Relaxed crystal structures

Na2ZrP2 (P-3m1), relaxed in r2SCAN:
{"group": "P-3m1", "cell": {"a": 4.047, "c": 7.481}, "sites": [["Zr", "1a", 0, 0, 0], ["Na", "2d", "1/3", "2/3", 0.3712], ["P", "2d", "1/3", "2/3", 0.8111]]}

Zr2PTe2 (P-3m1), relaxed in r2SCAN:
{"group": "P-3m1", "cell": {"a": 3.849, "c": 10.299}, "sites": [["P", "1a", 0, 0, 0], ["Te", "2d", "1/3", "2/3", 0.3228], ["Zr", "2d", "1/3", "2/3", 0.8595]]}

Zr2Bi2P (P-3m1), relaxed in PBE:
{"group": "P-3m1", "cell": {"a": 3.608, "c": 11.625}, "sites": [["P", "1a", 0, 0, 0], ["Bi", "2d", "1/3", "2/3", 0.3356], ["Zr", "2d", "1/3", "2/3", 0.8721]]}

Na2UP2 (P-3m1), relaxed in r2SCAN:
{"group": "P-3m1", "cell": {"a": 4.293, "c": 7.319}, "sites": [["U", "1a", 0, 0, 0], ["Na", "2d", "1/3", "2/3", 0.3758], ["P", "2d", "1/3", "2/3", 0.8021]]}

K2ThP2 (P-3m1), relaxed in r2SCAN:
{"group": "P-3m1", "cell": {"a": 4.485, "c": 8.713}, "sites": [["Th", "1a", 0, 0, 0], ["K", "2d", "1/3", "2/3", 0.3658], ["P", "2d", "1/3", "2/3", 0.8302]]}

Na2ThP2 (P-3m1), relaxed in PBE:
{"group": "P-3m1", "cell": {"a": 4.392, "c": 7.405}, "sites": [["Th", "1a", 0, 0, 0], ["Na", "2d", "1/3", "2/3", 0.3766], ["P", "2d", "1/3", "2/3", 0.7974]]}

Na2ThP2 (R-3m), relaxed in r2SCAN:
{"group": "R-3m", "cell": {"a": 4.342, "c": 23.226}, "sites": [["Th", "3a", 0, 0, 0], ["P", "6c", 0, 0, 0.3995], ["Na", "6c", 0, 0, 0.2121]]}

Na2ThP2 (P63/mmc), relaxed in r2SCAN:
{"group": "P6_3/mmc", "cell": {"a": 4.253, "c": 15.649}, "sites": [["Th", "2b", 0, 0, 0.25], ["P", "4f", "1/3", "2/3", 0.1428], ["Na", "4f", "1/3", "2/3", 0.9411]]}
